Relaxed structures from a DFT study of CH3CH2CH adsorbed on Ru(10-11)

They can include metastable forms and reference structures, such as a clean host or a free molecule. Learned potentials proposed many of the starting structures, and made any amorphous part.

A slab (C3H6Ru56), relaxed in rev-vdW-DF2 with the first 28 atoms held:
65
Lattice="9.7555 0 0 -4.8777 9.4871 0 0 0 25" pbc="T T F"
Ru 3.493 0 6
Ru 8.371 1.355 6
Ru 3.493 2.711 6
Ru -1.385 4.066 6
Ru 3.493 5.421 6
Ru -1.385 6.777 6
Ru 3.493 8.132 6
Ru 0.866 0 6.343
Ru 5.743 1.355 6.343
Ru 0.866 2.711 6.343
Ru 5.744 4.066 6.343
Ru 0.866 5.421 6.343
Ru 5.744 6.777 6.343
Ru 0.866 8.132 6.343
Ru 7.241 0 8.058
Ru 2.363 1.355 8.058
Ru 7.241 2.711 8.058
Ru 2.363 4.066 8.058
Ru -2.515 5.421 8.058
Ru 2.363 6.777 8.058
Ru -2.515 8.132 8.058
Ru 4.614 0 8.401
Ru -0.264 1.355 8.401
Ru 4.614 2.711 8.401
Ru -0.264 4.066 8.401
Ru 4.614 5.421 8.401
Ru -0.264 6.777 8.401
Ru 4.614 8.132 8.401
Ru 1.226 0.005 10.149
Ru 1.218 5.417 10.149
Ru 6.108 1.36 10.152
Ru 1.229 2.719 10.153
Ru 6.094 4.079 10.157
Ru 6.103 6.782 10.151
Ru 1.235 8.152 10.163
Ru 8.375 0.031 10.447
Ru 3.474 1.367 10.488
Ru 8.348 2.717 10.49
Ru 3.478 4.073 10.498
Ru -1.392 5.424 10.482
Ru 3.467 6.786 10.486
Ru -1.392 8.134 10.482
Ru 4.998 0.032 12.143
Ru 0.129 1.35 12.14
Ru 0.116 4.033 12.145
Ru 5.009 5.432 12.149
Ru 4.999 8.146 12.137
Ru 5.023 2.72 12.153
Ru 0.149 6.774 12.165
Ru 7.224 1.343 12.429
Ru 2.346 2.696 12.43
Ru 7.227 4.085 12.427
Ru -2.538 6.784 12.418
Ru -2.528 9.483 12.425
Ru 2.369 5.406 12.474
Ru 2.348 8.132 12.504
C 1.364 6.891 13.831
H 1.935 5.869 14.164
H 0.342 8.304 15.069
H -0.981 6.174 15.233
C 0.858 7.338 15.195
C -0.081 6.32 15.851
H 1.727 7.524 15.854
H 0.41 5.341 15.962
H -0.39 6.666 16.848

A slab (C3H6Ru56), relaxed in rev-vdW-DF2 with the first 28 atoms held:
65
Lattice="9.7555 0 0 -4.8777 9.4871 0 0 0 25" pbc="T T F"
Ru 3.493 0 6
Ru 8.371 1.355 6
Ru 3.493 2.711 6
Ru -1.385 4.066 6
Ru 3.493 5.421 6
Ru -1.385 6.777 6
Ru 3.493 8.132 6
Ru 0.866 0 6.343
Ru 5.743 1.355 6.343
Ru 0.866 2.711 6.343
Ru 5.744 4.066 6.343
Ru 0.866 5.421 6.343
Ru 5.744 6.777 6.343
Ru 0.866 8.132 6.343
Ru 7.241 0 8.058
Ru 2.363 1.355 8.058
Ru 7.241 2.711 8.058
Ru 2.363 4.066 8.058
Ru -2.515 5.421 8.058
Ru 2.363 6.777 8.058
Ru -2.515 8.132 8.058
Ru 4.614 0 8.401
Ru -0.264 1.355 8.401
Ru 4.614 2.711 8.401
Ru -0.264 4.066 8.401
Ru 4.614 5.421 8.401
Ru -0.264 6.777 8.401
Ru 4.614 8.132 8.401
Ru 6.105 1.358 10.133
Ru 1.226 2.721 10.146
Ru 1.225 5.423 10.136
Ru 6.103 6.79 10.142
Ru 1.216 0.01 10.153
Ru 6.106 4.069 10.169
Ru 1.215 8.133 10.155
Ru 3.474 1.362 10.493
Ru 8.351 2.71 10.476
Ru 3.48 4.066 10.458
Ru -1.406 5.431 10.486
Ru 3.479 6.772 10.495
Ru -1.407 8.142 10.488
Ru 3.47 9.482 10.487
Ru 5.008 0 12.144
Ru 0.117 1.369 12.144
Ru 0.127 4.064 12.132
Ru 0.124 6.777 12.145
Ru 4.997 8.155 12.143
Ru 5.005 2.734 12.195
Ru 4.978 5.395 12.217
Ru 2.331 0.008 12.423
Ru 7.197 1.368 12.419
Ru 7.279 4.045 12.45
Ru -2.541 6.813 12.438
Ru 2.333 8.133 12.426
Ru 2.354 2.697 12.464
Ru 2.338 5.443 12.457
C 3.706 4.06 13.342
H 6.376 5.423 13.445
C 3.756 3.943 14.86
H 3.044 3.153 15.177
H 4.756 3.582 15.161
H 2.42 5.614 15.305
H 4.15 6.033 15.343
C 3.421 5.248 15.592
H 3.425 5.093 16.681

A slab (C3H6Ru56), relaxed in rev-vdW-DF2 with the first 28 atoms held:
65
Lattice="9.7555 0 0 -4.8777 9.4871 0 0 0 25" pbc="T T F"
Ru 3.493 0 6
Ru 8.371 1.355 6
Ru 3.493 2.711 6
Ru -1.385 4.066 6
Ru 3.493 5.421 6
Ru -1.385 6.777 6
Ru 3.493 8.132 6
Ru 0.866 0 6.343
Ru 5.743 1.355 6.343
Ru 0.866 2.711 6.343
Ru 5.744 4.066 6.343
Ru 0.866 5.421 6.343
Ru 5.744 6.777 6.343
Ru 0.866 8.132 6.343
Ru 7.241 0 8.058
Ru 2.363 1.355 8.058
Ru 7.241 2.711 8.058
Ru 2.363 4.066 8.058
Ru -2.515 5.421 8.058
Ru 2.363 6.777 8.058
Ru -2.515 8.132 8.058
Ru 4.614 0 8.401
Ru -0.264 1.355 8.401
Ru 4.614 2.711 8.401
Ru -0.264 4.066 8.401
Ru 4.614 5.421 8.401
Ru -0.264 6.777 8.401
Ru 4.614 8.132 8.401
Ru 1.225 0.002 10.136
Ru 6.103 1.368 10.142
Ru 1.227 5.424 10.133
Ru 6.104 6.787 10.147
Ru 1.215 2.712 10.155
Ru 6.094 4.075 10.153
Ru 1.228 8.135 10.169
Ru 8.35 0.01 10.486
Ru 3.479 1.351 10.495
Ru 8.348 2.721 10.488
Ru 3.47 4.061 10.487
Ru -1.403 5.427 10.493
Ru 3.474 6.776 10.476
Ru -1.397 8.132 10.458
Ru 0.124 1.356 12.145
Ru 4.997 2.734 12.143
Ru 0.13 4.066 12.144
Ru 4.994 5.434 12.144
Ru 5.004 8.13 12.132
Ru 0.127 6.8 12.195
Ru 0.1 9.461 12.217
Ru 7.215 1.392 12.438
Ru 2.333 2.712 12.426
Ru 7.208 4.074 12.423
Ru 2.32 5.434 12.419
Ru 2.401 8.111 12.45
Ru 2.338 0.022 12.457
Ru -2.524 6.762 12.463
C -1.173 8.126 13.342
H 6.377 0.002 13.445
C -1.13 8.007 14.86
H -1.842 7.216 15.172
H -0.131 7.646 15.165
H 2.408 0.19 15.301
H 4.138 0.609 15.349
C -1.47 9.31 15.592
H -1.471 9.154 16.681

A slab (C3H6Ru56), relaxed in rev-vdW-DF2 with the first 28 atoms held:
65
Lattice="9.7555 0 0 -4.8777 9.4871 0 0 0 25" pbc="T T F"
Ru 3.493 0 6
Ru 8.371 1.355 6
Ru 3.493 2.711 6
Ru -1.385 4.066 6
Ru 3.493 5.421 6
Ru -1.385 6.777 6
Ru 3.493 8.132 6
Ru 0.866 0 6.343
Ru 5.743 1.355 6.343
Ru 0.866 2.711 6.343
Ru 5.744 4.066 6.343
Ru 0.866 5.421 6.343
Ru 5.744 6.777 6.343
Ru 0.866 8.132 6.343
Ru 7.241 0 8.058
Ru 2.363 1.355 8.058
Ru 7.241 2.711 8.058
Ru 2.363 4.066 8.058
Ru -2.515 5.421 8.058
Ru 2.363 6.777 8.058
Ru -2.515 8.132 8.058
Ru 4.614 0 8.401
Ru -0.264 1.355 8.401
Ru 4.614 2.711 8.401
Ru -0.264 4.066 8.401
Ru 4.614 5.421 8.401
Ru -0.264 6.777 8.401
Ru 4.614 8.132 8.401
Ru 1.215 5.429 10.149
Ru 1.228 0.005 10.154
Ru 6.106 1.367 10.155
Ru 1.224 2.723 10.15
Ru 6.117 4.06 10.16
Ru 6.116 6.798 10.165
Ru 1.224 8.137 10.15
Ru -1.382 2.688 10.447
Ru -1.385 8.164 10.446
Ru 8.349 0.002 10.491
Ru 3.47 1.365 10.488
Ru 3.495 4.081 10.492
Ru -1.414 5.425 10.481
Ru 3.492 6.771 10.492
Ru 5.007 0 12.14
Ru 0.13 1.371 12.145
Ru 4.991 2.688 12.147
Ru 0.115 4.064 12.137
Ru 0.114 6.792 12.138
Ru 4.989 8.167 12.148
Ru 4.981 5.429 12.194
Ru 7.221 1.373 12.429
Ru 2.34 2.722 12.428
Ru 2.313 5.428 12.417
Ru 2.335 8.134 12.428
Ru -2.536 9.48 12.425
Ru 7.217 4.075 12.487
Ru -2.536 6.78 12.494
C 6.431 5.431 13.83
H 5.186 5.438 13.947
C 6.785 5.414 15.311
H -1.873 5.458 15.397
H 6.667 3.259 15.61
H 6.391 6.333 15.784
H 5.148 4.117 15.946
C 6.243 4.179 16.038
H 6.497 4.218 17.108

A slab (C3H6Ru56), relaxed in rev-vdW-DF2 with the first 28 atoms held:
65
Lattice="9.7555 0 0 -4.8777 9.4871 0 0 0 25" pbc="T T F"
Ru 3.493 0 6
Ru 8.371 1.355 6
Ru 3.493 2.711 6
Ru -1.385 4.066 6
Ru 3.493 5.421 6
Ru -1.385 6.777 6
Ru 3.493 8.132 6
Ru 0.866 0 6.343
Ru 5.743 1.355 6.343
Ru 0.866 2.711 6.343
Ru 5.744 4.066 6.343
Ru 0.866 5.421 6.343
Ru 5.744 6.777 6.343
Ru 0.866 8.132 6.343
Ru 7.241 0 8.058
Ru 2.363 1.355 8.058
Ru 7.241 2.711 8.058
Ru 2.363 4.066 8.058
Ru -2.515 5.421 8.058
Ru 2.363 6.777 8.058
Ru -2.515 8.132 8.058
Ru 4.614 0 8.401
Ru -0.264 1.355 8.401
Ru 4.614 2.711 8.401
Ru -0.264 4.066 8.401
Ru 4.614 5.421 8.401
Ru -0.264 6.777 8.401
Ru 4.614 8.132 8.401
Ru 1.223 0.002 10.143
Ru 6.108 1.367 10.122
Ru 6.104 6.784 10.13
Ru 1.215 2.716 10.159
Ru 6.098 4.075 10.152
Ru 1.223 5.428 10.153
Ru 1.232 8.146 10.164
Ru 8.35 0.013 10.476
Ru 3.478 1.347 10.496
Ru 8.349 2.723 10.486
Ru 3.47 4.067 10.487
Ru -1.407 5.431 10.493
Ru 3.474 6.777 10.477
Ru -1.406 8.132 10.466
Ru 0.124 1.352 12.147
Ru 5.003 2.723 12.142
Ru 0.134 4.062 12.146
Ru 5.02 5.429 12.142
Ru 5.002 8.138 12.128
Ru 0.151 6.791 12.168
Ru 0.118 9.452 12.208
Ru 7.189 1.352 12.418
Ru 2.336 2.716 12.426
Ru 7.213 4.054 12.432
Ru 2.353 5.42 12.428
Ru 2.397 8.14 12.442
Ru 2.351 0.028 12.474
Ru -2.563 6.763 12.486
C -1.119 8.344 13.527
H -1.057 7.077 13.605
C -1.043 8.647 15.03
H 3.756 0.253 15.163
H 1.122 8.61 15.26
H -1.926 8.202 15.524
H 0.335 7.045 15.575
C 0.233 8.134 15.703
H 0.216 8.357 16.78
